Relaxed structures from a DFT study of Cl on O's site in amorphous In-Ga-Zn oxide (In:Ga:Zn = 1:1:2)

They can include metastable forms and reference structures, such as a clean host or a free molecule. Learned potentials proposed many of the starting structures, and made any amorphous part.

A periodic cell (ClGa18In18O89Zn36, charge +1), relaxed in r2SCAN:
162
Lattice="12.801 0 0 0 12.801 0 0 0 12.801" pbc="T T T"
Cl 11.139 6.017 0.011
In 4.119 8.618 0.089
O 1.709 3.789 0.199
Zn 1.426 7.425 0.273
O 3.532 0.52 0.368
O 8.769 11.644 0.432
O 8.733 2.13 0.582
Zn 3.436 4.838 0.554
O 10.202 8.904 0.611
O 6.046 2.442 0.707
O 5.439 10.273 0.65
Zn 0.371 2.162 0.802
O 2.206 9.262 0.772
O 7.483 4.924 1.017
O 11.114 0.397 1.229
Zn 0.258 4.784 1.195
O 0.143 11.038 1.338
Zn 5.152 0.892 1.372
O 11.899 3.393 1.541
Ga 7.501 3.17 1.683
O 7.532 7.846 1.745
Zn 11.329 9.961 1.688
O 0.714 6.496 1.759
O 4.746 7.838 1.95
Ga 2.651 0.48 1.995
In 10.358 2.141 2.027
Zn 9.421 7.687 1.968
O 0.918 0.879 2.062
O 4.6 4.742 2.115
Zn 6.328 9.602 2.216
In 6.18 6.198 2.302
Zn 8.912 11.694 2.314
O 3.026 11.559 2.574
Ga 12.318 12.52 2.561
O 3.742 1.754 2.739
In 1.562 10.059 2.727
O 8.948 3.353 2.88
O 5.705 12.618 2.927
O 10.543 6.564 2.985
O 12.443 8.913 3.031
Ga 12.344 7.043 3.078
O 10.741 11.336 3.145
O 7.848 10.324 3.164
Ga 4.423 3.317 3.265
O 8.457 0.477 3.461
O 11.44 1.168 3.715
O 6.283 2.747 3.674
Ga 4.201 8.312 3.664
Ga 4.408 11.561 3.809
O 7.548 5.569 3.915
O 5.179 9.874 3.913
Ga 6.728 0.889 4.021
O 0.515 11.576 4.036
In 9.671 4.904 4.053
O 2.466 8.683 4.087
O 5.061 6.851 4.356
O 11.608 3.99 4.596
O 0.294 6.457 4.627
In 11.813 10.161 4.707
In 10.033 0.08 4.794
O 3.54 3.968 4.776
Ga 8.118 9.807 4.818
Ga 12.318 2.325 4.862
O 9.9 9.188 4.866
O 1.274 1.783 5.063
Zn 7.021 3.955 5.109
Zn 6.752 6.697 5.275
O 3.471 12.146 5.278
Zn 1.579 12.587 5.395
Zn 4.251 5.553 5.612
In 1.477 7.723 5.734
O 6.191 0.434 5.752
O 8.784 3.7 5.831
O 10.115 6.183 5.837
O 7.675 8.242 5.838
Ga 2.409 2.987 5.874
In 12.225 5.285 6.133
Ga 9.576 7.865 6.073
O 11.005 11.549 6.094
O 0.108 9.207 6.192
O 8.953 0.635 6.44
O 11.551 1.771 6.47
O 6.075 5.244 6.467
O 7.893 10.736 6.487
Zn 4.351 0.378 6.591
O 3.079 6.682 6.647
Zn 9.708 2.36 6.946
O 1.181 3.987 6.903
Ga 7.437 12.576 6.91
O 3.628 2.198 6.99
Zn 9.342 4.96 7.195
Zn 9.819 10.543 7.302
Zn 11.84 0.006 7.437
O 0.355 6.688 7.44
Zn 6.857 9.29 7.438
O 1 12.264 7.374
Zn 0.849 10.386 7.511
O 11.146 4.376 7.745
O 10.022 8.58 7.71
Zn 12.582 2.873 7.936
Zn 3.707 7.926 7.956
Zn 1.833 5.449 8.13
Zn 6.519 5.93 8.234
Zn 11.904 7.94 8.177
O 2.442 9.484 8.22
O 5.105 9.322 8.282
O 4.337 12.742 8.472
O 8.348 5.428 8.724
O 7.399 12.492 8.716
O 7.278 7.94 8.767
O 10.451 11.633 8.771
O 9.426 2.16 8.883
O 12.332 1.141 8.996
In 3.769 2.259 9.012
O 12.645 9.539 9.089
In 3.77 10.836 9.21
Zn 9.142 0.237 9.335
Zn 1.12 0.091 9.391
O 2.543 6.8 9.378
Zn 8.479 3.652 9.628
O 2.821 4.156 9.649
Zn 11.378 5.115 9.622
O 5.21 6.275 9.644
In 9.099 7.477 9.605
O 12.721 3.755 9.809
O 11.127 6.969 9.799
Zn 5.961 0.219 9.874
Ga 11.288 10.49 9.939
In 1.671 8.567 9.999
In 5.737 8.429 10.174
O 2.387 1.357 10.281
O 5.375 2.043 10.271
In 11.132 2.246 10.395
Ga 3.582 5.685 10.562
O 10.045 9.281 10.645
O 1.96 11.442 10.578
O 10.088 4.041 10.813
O 3.685 9.072 10.782
O 4.866 11.622 10.846
In 1.433 3.092 11.036
O 7.276 3.988 11.13
O 9.86 0.618 11.163
Zn 6.293 5.729 11.329
O 8.278 6.734 11.45
O 7.245 9.711 11.389
O 11.994 11.22 11.446
Zn 3.293 12.748 11.429
Zn 11.289 8.033 11.632
O 0.421 8.471 11.694
O 6.874 0.091 11.817
O 12.662 1.679 11.798
Ga 5.79 3.016 11.76
O 4.651 4.505 11.793
O 5.695 7.451 12.063
Ga 6.223 11.162 12.068
Zn 11.515 0.058 12.231
O 2.936 6.475 12.243
Zn 9.152 10.121 12.158
In 8.914 4.881 12.294
In 0.99 10.531 12.28
Ga 8.526 0.532 12.47
Zn 7.438 8.09 12.639

A periodic cell (ClGa18In18O89Zn36, charge +1), relaxed in HSE06:
162
Lattice="12.801 0 0 0 12.801 0 0 0 12.801" pbc="T T T"
Cl 11.143 6.005 0.006
In 4.135 8.643 0.097
O 1.716 3.776 0.186
Zn 1.449 7.428 0.274
O 3.555 0.502 0.383
O 8.804 11.644 0.444
O 8.809 2.113 0.531
Zn 3.456 4.814 0.557
O 10.202 8.89 0.61
O 5.467 10.261 0.649
O 6.109 2.439 0.689
Zn 0.389 2.162 0.805
O 2.22 9.268 0.764
O 7.539 4.949 0.972
O 11.139 0.408 1.224
Zn 0.289 4.779 1.188
O 0.144 11.02 1.332
Zn 5.143 0.951 1.409
Ga 7.6 3.184 1.546
O 11.936 3.393 1.58
O 0.684 6.508 1.742
O 7.517 7.819 1.746
Zn 11.316 9.962 1.697
Zn 9.41 7.663 1.949
O 4.744 7.821 1.939
Ga 2.657 0.477 1.995
O 0.923 0.858 2.047
In 10.394 2.15 2.012
O 4.626 4.718 2.131
Zn 6.319 9.583 2.236
In 6.18 6.176 2.305
Zn 8.872 11.695 2.334
O 3.008 11.56 2.589
Ga 12.318 12.514 2.554
O 3.711 1.806 2.696
In 1.55 10.06 2.719
O 8.932 3.321 2.851
O 10.523 6.537 2.976
O 12.425 8.909 3.037
O 5.667 12.648 2.963
Ga 12.317 7.039 3.063
O 10.73 11.34 3.138
O 7.841 10.297 3.183
Ga 4.421 3.319 3.324
O 8.412 0.448 3.506
Ga 4.186 8.302 3.643
O 11.423 1.168 3.715
Ga 4.389 11.56 3.82
O 6.187 2.718 3.864
O 7.534 5.547 3.91
O 5.145 9.87 3.902
In 9.64 4.879 4.046
O 2.45 8.668 4.048
O 0.504 11.575 4.021
Ga 6.692 0.89 4.077
O 5.051 6.856 4.346
O 11.577 3.982 4.602
O 0.272 6.447 4.606
In 11.812 10.173 4.698
In 10.021 0.081 4.786
O 3.499 3.99 4.799
Ga 8.131 9.803 4.834
Ga 12.301 2.324 4.862
O 9.909 9.197 4.892
O 1.256 1.795 5.074
Zn 6.99 3.952 5.166
Zn 6.745 6.696 5.254
O 3.458 12.153 5.287
Zn 1.567 12.591 5.392
Zn 4.234 5.579 5.616
In 1.451 7.718 5.688
O 6.179 0.377 5.796
O 8.777 3.704 5.835
O 10.103 6.183 5.815
O 7.679 8.233 5.835
Ga 2.391 2.991 5.893
In 12.209 5.284 6.114
Ga 9.575 7.859 6.073
O 11.003 11.56 6.071
O 0.145 9.234 6.154
O 8.95 0.625 6.435
O 11.544 1.774 6.469
O 6.057 5.277 6.48
O 7.904 10.72 6.5
Zn 4.34 0.368 6.617
O 3.052 6.727 6.627
Zn 9.697 2.351 6.939
O 1.167 4.001 6.905
Ga 7.45 12.554 6.925
O 3.598 2.192 7.017
Zn 9.351 4.969 7.185
Zn 9.844 10.537 7.288
Zn 11.844 0.015 7.434
O 0.329 6.696 7.404
Zn 6.855 9.282 7.442
O 0.989 12.256 7.381
Zn 0.862 10.373 7.515
O 11.15 4.392 7.734
O 10.024 8.568 7.706
Zn 12.572 2.885 7.935
Zn 3.683 7.954 7.946
Zn 1.809 5.482 8.111
Zn 6.524 5.934 8.25
Zn 11.901 7.928 8.199
O 5.107 9.319 8.299
O 2.453 9.512 8.261
O 4.325 12.73 8.498
O 8.354 5.432 8.715
O 7.417 12.488 8.726
O 7.277 7.944 8.78
O 10.48 11.624 8.758
O 9.436 2.161 8.88
O 12.341 1.156 8.998
In 3.769 2.272 9.027
O 12.655 9.524 9.091
In 3.784 10.837 9.242
Zn 9.166 0.231 9.322
Zn 1.137 0.102 9.382
O 2.53 6.807 9.375
Zn 8.486 3.655 9.616
Zn 11.37 5.111 9.613
In 9.101 7.507 9.599
O 2.823 4.155 9.664
O 5.2 6.274 9.652
O 12.72 3.76 9.813
O 11.109 6.966 9.807
Zn 5.971 0.214 9.874
Ga 11.309 10.491 9.937
In 1.689 8.573 10.012
In 5.733 8.417 10.173
O 2.391 1.373 10.287
O 5.385 2.047 10.26
In 11.138 2.247 10.389
Ga 3.569 5.686 10.561
O 10.061 9.291 10.638
O 1.972 11.448 10.609
O 10.094 4.036 10.8
O 3.694 9.068 10.795
O 4.878 11.623 10.86
In 1.425 3.097 11.029
O 9.891 0.605 11.145
O 7.284 4.002 11.119
Zn 6.271 5.727 11.335
O 8.278 6.77 11.427
O 7.253 9.706 11.397
O 12.013 11.22 11.44
Zn 3.301 12.76 11.438
Zn 11.299 8.036 11.63
Ga 5.809 3.019 11.743
O 0.438 8.477 11.689
O 6.917 0.068 11.801
O 12.659 1.703 11.797
O 4.663 4.492 11.795
O 5.681 7.456 12.053
Ga 6.238 11.158 12.066
Zn 11.541 0.066 12.223
In 8.932 4.947 12.225
O 2.932 6.445 12.237
Zn 9.16 10.115 12.159
In 0.992 10.526 12.282
Ga 8.565 0.507 12.449
Zn 7.414 8.089 12.643

A periodic cell (ClGa18In18O89Zn36, charge -1), relaxed in r2SCAN:
162
Lattice="12.801 0 0 0 12.801 0 0 0 12.801" pbc="T T T"
O 2.127 3.412 0.139
In 4.066 8.492 0.076
Zn 1.337 7.269 0.238
O 3.577 0.404 0.352
O 8.726 11.557 0.442
O 8.767 2.048 0.473
Zn 3.484 4.73 0.542
O 10.308 8.764 0.517
O 6.045 2.474 0.604
O 5.422 10.187 0.608
O 2.17 9.201 0.789
Zn 0.562 2.627 0.94
O 7.339 5.084 0.884
Zn 11.644 5.274 1.064
O 11.001 0.347 1.192
Ga 7.595 3.282 1.29
O 0.103 11.023 1.316
Zn 5.118 0.989 1.369
O 0.227 6.534 1.597
O 11.867 3.51 1.683
Zn 11.293 9.926 1.677
Zn 9.417 7.528 1.831
O 7.544 7.861 1.751
Ga 2.575 0.519 1.898
O 0.831 0.929 1.874
In 10.348 2.163 1.927
O 4.759 7.841 1.965
O 4.595 4.713 2.15
Zn 6.274 9.581 2.219
Zn 8.865 11.711 2.326
In 6.146 6.187 2.361
Ga 12.276 12.544 2.484
O 2.93 11.608 2.556
O 3.66 1.798 2.661
O 8.849 3.393 2.696
In 1.526 10.053 2.703
O 10.534 6.444 2.921
O 5.636 12.666 2.915
O 12.389 8.948 3.073
O 10.693 11.32 3.111
Ga 12.307 7.088 3.15
O 7.76 10.368 3.183
Ga 4.375 3.309 3.32
O 8.386 0.478 3.489
O 11.382 1.187 3.658
Ga 4.152 8.307 3.674
Ga 4.336 11.592 3.762
O 5.088 9.899 3.881
O 6.083 2.693 3.973
In 9.574 4.835 4.044
O 7.508 5.551 3.956
O 2.402 8.657 4.049
O 0.455 11.625 3.992
Ga 6.655 0.893 4.058
O 5.054 6.851 4.341
O 11.518 3.986 4.612
O 0.28 6.496 4.668
In 11.784 10.199 4.705
In 9.989 0.123 4.786
Ga 12.263 2.335 4.812
O 3.448 4.013 4.779
O 9.882 9.169 4.842
Ga 8.111 9.803 4.801
O 1.217 1.793 5.006
Zn 6.917 3.941 5.199
Zn 6.712 6.688 5.317
O 3.401 12.145 5.25
Zn 1.524 12.608 5.351
Zn 4.194 5.574 5.627
O 6.133 0.304 5.763
O 8.73 3.688 5.821
O 10.064 6.178 5.803
In 1.477 7.744 5.814
O 7.642 8.248 5.828
Ga 2.344 2.999 5.853
In 12.186 5.291 6.125
Ga 9.539 7.858 6.058
O 10.938 11.563 6.066
O 0.088 9.233 6.193
O 8.898 0.671 6.437
O 11.494 1.726 6.42
O 6.022 5.254 6.507
O 7.91 10.725 6.481
Zn 4.299 0.328 6.586
O 3.155 6.851 6.561
O 1.098 3.981 6.829
Ga 7.42 12.546 6.908
O 3.537 2.147 6.954
Zn 9.668 2.383 6.975
Zn 9.283 4.975 7.181
Zn 9.803 10.528 7.309
Zn 6.816 9.322 7.431
O 0.954 12.258 7.355
Zn 11.793 12.778 7.439
O 0.288 6.656 7.491
Zn 0.886 10.372 7.527
O 11.073 4.356 7.704
O 10.01 8.575 7.688
Zn 12.527 2.796 7.832
Zn 3.737 7.702 8.145
Zn 11.883 7.97 8.19
O 2.435 9.381 8.224
Zn 6.48 5.956 8.293
O 5.123 9.385 8.321
Zn 1.475 5.189 8.479
O 4.29 12.714 8.466
O 8.311 5.463 8.715
O 7.28 7.966 8.744
O 10.45 11.659 8.732
O 7.397 12.459 8.712
O 9.382 2.194 8.909
O 12.282 1.127 9.007
In 3.722 2.211 8.977
O 12.625 9.574 9.079
In 3.744 10.782 9.213
Zn 9.122 0.253 9.324
Zn 1.089 0.064 9.37
O 4.963 6.502 9.377
O 0.162 3.812 9.475
O 2.334 6.664 9.483
Zn 11.47 5.127 9.552
In 9.083 7.517 9.586
Zn 8.516 3.749 9.728
O 2.921 4.111 9.67
O 11.084 6.997 9.835
Zn 5.945 0.174 9.855
In 1.63 8.521 10
Ga 11.324 10.588 9.951
O 5.37 2.014 10.19
In 5.753 8.434 10.169
O 2.329 1.328 10.251
In 11.082 2.271 10.367
O 1.976 11.417 10.544
Ga 3.628 5.702 10.568
O 10.077 9.372 10.61
O 10.2 4.141 10.737
O 3.656 9.016 10.78
O 4.848 11.603 10.834
In 1.425 3.123 11.022
O 9.898 0.558 11.126
O 7.355 3.967 11.206
O 7.246 9.72 11.364
O 12.099 11.377 11.392
Zn 3.278 12.764 11.388
O 8.394 6.857 11.482
Ga 5.807 3.03 11.626
Zn 11.306 8.052 11.591
O 4.749 4.585 11.73
Cl 0.094 5.512 11.731
O 0.399 8.548 11.692
O 6.901 0.04 11.77
O 12.553 1.953 11.863
Zn 6.518 5.641 11.879
O 5.735 7.414 12.011
Zn 9.164 10.095 12.13
Ga 6.189 11.143 12.065
Zn 11.665 0.215 12.236
O 3.034 6.501 12.337
In 1.019 10.523 12.28
Ga 8.567 0.433 12.421
In 9.445 5.259 12.431
Zn 7.411 8.167 12.656

A periodic cell (ClGa18In18O89Zn36, charge -1), relaxed in HSE06:
162
Lattice="12.801 0 0 0 12.801 0 0 0 12.801" pbc="T T T"
O 2.105 3.43 0.114
In 4.069 8.491 0.073
Zn 1.34 7.274 0.238
O 3.57 0.401 0.364
O 8.774 2.032 0.485
Zn 3.481 4.727 0.536
O 10.309 8.765 0.518
O 8.759 11.56 0.45
O 6.061 2.464 0.597
O 5.438 10.166 0.599
O 2.177 9.212 0.776
Zn 0.56 2.611 0.925
O 7.324 5.075 0.888
Zn 11.665 5.27 1.074
O 11.023 0.363 1.196
Ga 7.609 3.28 1.277
O 0.108 11.021 1.31
Zn 5.104 1.005 1.38
O 0.228 6.548 1.603
O 11.868 3.5 1.671
O 7.537 7.84 1.747
Zn 11.29 9.935 1.681
Zn 9.416 7.5 1.798
Ga 2.576 0.516 1.908
O 0.837 0.927 1.88
In 10.357 2.167 1.923
O 4.755 7.823 1.95
O 4.588 4.706 2.158
Zn 6.269 9.561 2.226
Zn 8.84 11.699 2.341
In 6.14 6.173 2.358
Ga 12.28 12.548 2.485
O 2.916 11.609 2.571
O 3.648 1.813 2.657
O 8.861 3.394 2.686
In 1.521 10.052 2.688
O 10.529 6.44 2.924
O 5.614 12.675 2.935
Ga 12.294 7.096 3.147
O 12.38 8.954 3.076
O 10.687 11.327 3.112
O 7.754 10.344 3.201
Ga 4.369 3.31 3.335
O 8.365 0.456 3.515
Ga 4.14 8.297 3.65
O 11.371 1.194 3.664
Ga 4.323 11.586 3.768
O 7.507 5.542 3.947
O 5.062 9.891 3.865
O 6.068 2.687 3.997
In 9.572 4.831 4.042
O 2.391 8.644 4.01
O 0.45 11.629 3.981
Ga 6.639 0.889 4.077
O 5.053 6.853 4.321
O 11.514 3.99 4.619
O 0.265 6.499 4.661
In 11.791 10.212 4.699
In 9.988 0.119 4.774
Ga 12.255 2.338 4.818
O 3.449 4.01 4.798
Ga 8.122 9.801 4.818
O 9.892 9.187 4.873
O 1.208 1.801 5.018
Zn 6.918 3.947 5.204
Zn 6.712 6.694 5.292
O 3.402 12.149 5.258
Zn 1.523 12.61 5.348
Zn 4.189 5.594 5.623
O 6.135 0.31 5.785
O 8.731 3.691 5.822
O 10.059 6.183 5.796
In 1.466 7.744 5.78
O 7.651 8.244 5.83
Ga 2.339 3 5.864
In 12.186 5.294 6.119
Ga 9.543 7.859 6.065
O 10.944 11.573 6.051
O 0.133 9.262 6.156
O 8.905 0.659 6.425
O 11.493 1.735 6.423
O 6.018 5.273 6.498
O 3.153 6.897 6.533
O 7.91 10.722 6.489
Zn 4.298 0.329 6.603
O 1.094 3.99 6.824
Ga 7.43 12.544 6.909
O 3.518 2.147 6.979
Zn 9.662 2.371 6.967
Zn 9.294 4.979 7.175
Zn 9.824 10.528 7.295
Zn 6.823 9.317 7.442
O 0.948 12.251 7.368
Zn 11.799 12.791 7.436
O 0.28 6.665 7.47
Zn 0.897 10.36 7.534
O 11.082 4.372 7.702
O 10.013 8.571 7.689
Zn 12.52 2.816 7.837
Zn 3.724 7.715 8.14
Zn 11.878 7.953 8.216
Zn 6.479 5.951 8.289
O 2.45 9.405 8.261
O 5.131 9.386 8.338
Zn 1.463 5.201 8.481
O 4.284 12.702 8.481
O 8.31 5.458 8.707
O 10.468 11.654 8.729
O 7.404 12.475 8.709
O 7.285 7.965 8.757
O 9.389 2.194 8.906
O 12.286 1.152 9.008
In 3.726 2.228 8.989
O 12.63 9.559 9.08
In 3.759 10.782 9.234
Zn 9.134 0.249 9.319
Zn 1.105 0.081 9.359
O 4.957 6.502 9.369
O 0.18 3.843 9.478
O 2.334 6.676 9.479
Zn 11.457 5.118 9.561
In 9.076 7.518 9.596
Zn 8.519 3.75 9.726
O 2.926 4.117 9.674
O 11.061 6.989 9.839
Zn 5.947 0.173 9.855
Ga 11.333 10.578 9.947
In 1.651 8.527 10.012
O 2.335 1.343 10.247
O 5.366 2.015 10.193
In 5.748 8.419 10.165
In 11.074 2.257 10.368
Ga 3.628 5.706 10.565
O 10.085 9.371 10.608
O 1.982 11.424 10.572
O 10.203 4.12 10.743
O 3.668 9.014 10.788
O 4.855 11.605 10.841
In 1.419 3.126 11.009
O 9.898 0.563 11.127
O 7.356 3.954 11.207
O 7.252 9.705 11.37
O 12.101 11.371 11.387
Zn 3.281 12.772 11.394
O 8.387 6.843 11.476
Ga 5.809 3.029 11.627
Zn 11.315 8.053 11.591
O 4.75 4.58 11.726
Cl 0.073 5.537 11.734
O 0.411 8.557 11.681
O 6.92 0.012 11.769
O 12.553 1.951 11.84
Zn 6.518 5.628 11.884
O 5.721 7.404 11.993
Zn 9.166 10.089 12.13
Ga 6.194 11.126 12.058
Zn 11.663 0.21 12.234
O 3.033 6.5 12.327
In 1.015 10.524 12.277
Ga 8.574 0.424 12.425
In 9.455 5.263 12.415
Zn 7.389 8.147 12.654
